Relaxed point defects in AgNO3 (Pbca)

Each is one defect in a periodic cell, named by the atoms that it adds and removes. Nearby atoms may have rearranged, and its site needn't be the most stable one. Unless it was free, the lattice is the bulk crystal's, which may come from another functional.

Cd in place of one Ag atom (Ag15CdN16O48, charge +1), loosely relaxed in r2SCAN+rVV10:
80
Lattice="6.7203 -7.1979 0 -6.7203 -7.1979 0 0 0 -10.0964" pbc="T T T"
O 0.927 -9.675 -9.75
O 2.47 -6.006 -9.824
O -4.158 -5.868 -9.82
O 0.833 -2.362 -9.827
N -0.792 -11.762 -9.132
N 4.131 -8.203 -9.092
N -2.515 -8.133 -9.124
N -0.849 -4.539 -9.121
Cd 2.62 -10.988 -8.87
Ag -5.939 -7.39 -8.896
Ag 0.738 -7.382 -8.863
Ag 2.589 -3.795 -8.883
O -1.724 -7.258 -8.664
O -1.709 -3.711 -8.669
O -1.587 -10.916 -8.647
O 4.879 -7.303 -8.644
O 0.07 -12.308 -8.381
O -3.335 -8.701 -8.356
O 3.342 -8.822 -8.304
O 0 -5.033 -8.346
O -3.406 -5.12 -6.953
O -0.015 -8.713 -6.804
O 3.393 -5.11 -6.801
O -0.023 -1.494 -6.81
O 1.773 -10.823 -6.645
O -5.112 -7.275 -6.527
O 1.586 -7.275 -6.494
O 1.781 -3.675 -6.51
Ag -0.813 -10.985 -6.265
Ag -2.587 -7.415 -6.27
Ag 4.137 -7.359 -6.22
N -4.188 -4.522 -6.154
Ag -0.713 -3.772 -6.236
N 0.803 -8.148 -6.025
N 2.564 -4.545 -6.035
N 0.813 -0.935 -6.048
O 4.18 -9.557 -5.356
O -0.805 -13.138 -5.298
O -2.535 -9.575 -5.274
O -0.902 -5.97 -5.304
O -4.205 -4.798 -4.934
O 0.84 -8.433 -4.789
O 2.523 -4.821 -4.799
O 0.847 -1.208 -4.81
N -0.763 -13.418 -4.062
N 4.166 -9.833 -4.121
N -0.838 -6.247 -4.068
N -2.567 -9.847 -4.036
Ag 0.76 -10.599 -3.859
Ag -4.133 -6.994 -3.842
Ag 2.581 -6.99 -3.833
Ag 0.806 -3.387 -3.826
O -1.749 -3.502 -3.671
O -1.764 -10.701 -3.562
O -1.623 -7.113 -3.581
O 5.167 -7.082 -3.584
O 0.077 -12.862 -3.3
O -3.404 -9.295 -3.271
O 3.353 -9.276 -3.333
O 0.008 -5.692 -3.318
O -3.335 -5.628 -1.757
O 0.033 -9.377 -1.654
O 3.345 -5.719 -1.728
O -0.015 -2.057 -1.741
O 1.706 -10.744 -1.389
O 1.731 -7.156 -1.434
O -4.908 -7.08 -1.387
O 1.572 -3.521 -1.43
Ag -2.454 -3.379 -1.337
Ag -2.62 -10.619 -1.197
Ag -0.74 -7.024 -1.237
Ag 5.919 -7.01 -1.22
N 2.516 -6.282 -0.965
N -4.137 -6.185 -0.97
N 0.801 -2.637 -0.969
N 0.878 -9.921 -0.916
O -0.84 -12.042 -0.271
O -2.478 -8.409 -0.265
O -0.853 -4.818 -0.257
O 4.145 -8.484 -0.229

Cd in place of one Ag atom (Ag15CdN16O48, charge -1), loosely relaxed in r2SCAN+rVV10:
80
Lattice="6.7203 -7.1979 0 -6.7203 -7.1979 0 0 0 -10.0964" pbc="T T T"
O 1.082 -2.354 -9.963
O 0.492 -9.599 -9.932
O 2.563 -5.866 -9.939
O -4.238 -6.311 -9.781
N 4.103 -7.995 -9.174
Cd 2.634 -10.984 -9.058
N -0.853 -11.771 -9.044
N -2.532 -8.219 -9.028
Ag 0.826 -7.418 -8.997
N -0.55 -4.505 -9.049
Ag -6.073 -7.477 -8.888
Ag 2.645 -3.779 -8.881
O -1.762 -7.305 -8.626
O -1.14 -3.47 -8.633
O -1.611 -10.942 -8.462
O 3.124 -8.47 -8.521
O 5.011 -7.362 -8.536
O 0.117 -12.273 -8.418
O -3.325 -8.769 -8.214
O 0.008 -5.284 -8.211
O -0.018 -8.749 -6.869
O 3.305 -5.171 -6.826
O -3.238 -5.066 -6.813
O 0.071 -1.476 -6.759
O 1.833 -10.85 -6.611
O 1.553 -7.282 -6.49
O 1.767 -3.661 -6.488
O -5.067 -7.208 -6.44
Ag 4.05 -7.481 -6.29
Ag -0.779 -3.77 -6.268
Ag -0.72 -11.008 -6.208
Ag -2.525 -7.361 -6.248
N 0.758 -8.163 -6.066
N -4.109 -4.505 -6.099
N -5.842 -8.093 -5.986
N 2.531 -4.564 -6.041
O -0.918 -13.204 -5.379
O -2.513 -9.559 -5.297
O 4.237 -9.61 -5.255
O -0.775 -5.933 -5.291
O -4.204 -4.769 -4.861
O 0.739 -8.442 -4.827
O 2.517 -4.83 -4.801
O 0.91 -1.18 -4.748
N -2.529 -9.82 -4.056
N 5.841 -6.289 -4.14
N -0.782 -6.214 -4.051
N 4.115 -9.865 -4.015
Ag 2.503 -7.03 -3.862
Ag 0.716 -3.378 -3.9
Ag 0.796 -10.608 -3.849
Ag -4.071 -6.902 -3.826
O 5.069 -7.174 -3.681
O -1.76 -10.715 -3.602
O -1.583 -7.088 -3.624
O -1.832 -3.509 -3.479
O -0.068 -12.906 -3.374
O 3.219 -9.31 -3.329
O -3.31 -9.217 -3.276
O 0.011 -5.642 -3.256
O 0.019 -9.058 -1.922
O 3.368 -5.65 -1.884
O -0.051 -2.109 -1.734
O -5.024 -7.049 -1.609
O -3.138 -5.936 -1.552
O 1.625 -3.498 -1.64
O 1.098 -10.912 -1.478
O 1.767 -7.069 -1.479
Ag -2.639 -10.623 -1.221
Ag 6.03 -6.957 -1.248
Ag -2.623 -3.462 -1.153
N 0.522 -9.863 -1.078
Ag -0.838 -6.945 -1.118
N 2.565 -6.185 -1.069
N 0.878 -2.644 -1.081
N -4.115 -6.453 -0.935
O 4.21 -8.2 -0.317
O -1.078 -12.069 -0.156
O -2.51 -8.55 -0.154
O -0.543 -4.777 -0.189

Cd in place of one Ag atom (Ag15CdN16O48, atomic moments summing to 0.7 μB), loosely relaxed in r2SCAN+rVV10:
80
Lattice="6.7203 -7.1979 0 -6.7203 -7.1979 0 0 0 -10.0964" pbc="T T T"
O 2.526 -5.948 -9.878
O 0.973 -2.372 -9.885
O 0.71 -9.647 -9.838
O -4.189 -6.05 -9.771
N 4.109 -8.157 -9.17
N -0.833 -11.773 -9.097
N -2.517 -8.178 -9.085
N -0.731 -4.5 -9.086
Cd 2.589 -10.996 -8.945
Ag -5.996 -7.435 -8.906
Ag 0.773 -7.394 -8.917
Ag 2.619 -3.801 -8.875
O -1.748 -7.272 -8.663
O -1.489 -3.573 -8.668
O 4.952 -7.388 -8.615
O -1.607 -10.945 -8.538
O 0.111 -12.301 -8.434
O 3.217 -8.715 -8.442
O -3.301 -8.746 -8.281
O -0.018 -5.14 -8.263
O -3.316 -5.077 -6.915
O -0.036 -8.721 -6.84
O 3.344 -5.143 -6.811
O 0.038 -1.477 -6.798
O 1.778 -10.84 -6.647
O 1.568 -7.282 -6.502
O -5.074 -7.237 -6.489
O 1.777 -3.661 -6.493
Ag -2.564 -7.379 -6.254
Ag 4.092 -7.433 -6.285
Ag -0.738 -3.755 -6.257
Ag -0.766 -10.995 -6.235
N -4.149 -4.505 -6.155
N 0.772 -8.153 -6.056
N -5.863 -8.107 -6.026
N 2.545 -4.553 -6.035
O -0.871 -13.176 -5.347
O -2.522 -9.56 -5.286
O 4.223 -9.59 -5.293
O -0.856 -5.944 -5.292
O -4.196 -4.762 -4.923
O 0.787 -8.432 -4.819
O 2.512 -4.825 -4.798
O 0.886 -1.185 -4.789
N -0.826 -13.45 -4.108
N 4.143 -9.852 -4.051
N -0.811 -6.227 -4.055
N -2.551 -9.832 -4.048
Ag 2.55 -7.016 -3.855
Ag 0.756 -3.372 -3.864
Ag 0.789 -10.609 -3.845
Ag -4.095 -6.926 -3.817
O -1.768 -10.714 -3.592
O -1.602 -7.096 -3.589
O 5.111 -7.123 -3.636
O -1.775 -3.49 -3.544
O 0.004 -12.879 -3.35
O -3.36 -9.253 -3.276
O 3.262 -9.311 -3.328
O 0.022 -5.669 -3.294
O 0.057 -9.251 -1.811
O 3.328 -5.692 -1.814
O -0.018 -2.057 -1.733
O -3.195 -5.71 -1.622
O -4.97 -7.011 -1.506
O 1.599 -3.516 -1.545
O 1.445 -10.887 -1.388
O 1.732 -7.124 -1.439
Ag -2.648 -10.623 -1.223
Ag -0.789 -6.982 -1.191
Ag 5.958 -6.987 -1.241
Ag -2.587 -3.407 -1.222
N 0.722 -9.93 -0.987
N 2.528 -6.245 -1.013
N 0.85 -2.639 -1.025
N -4.109 -6.265 -0.937
O 4.159 -8.389 -0.32
O -0.992 -12.048 -0.232
O -2.502 -8.484 -0.218
O -0.716 -4.773 -0.224
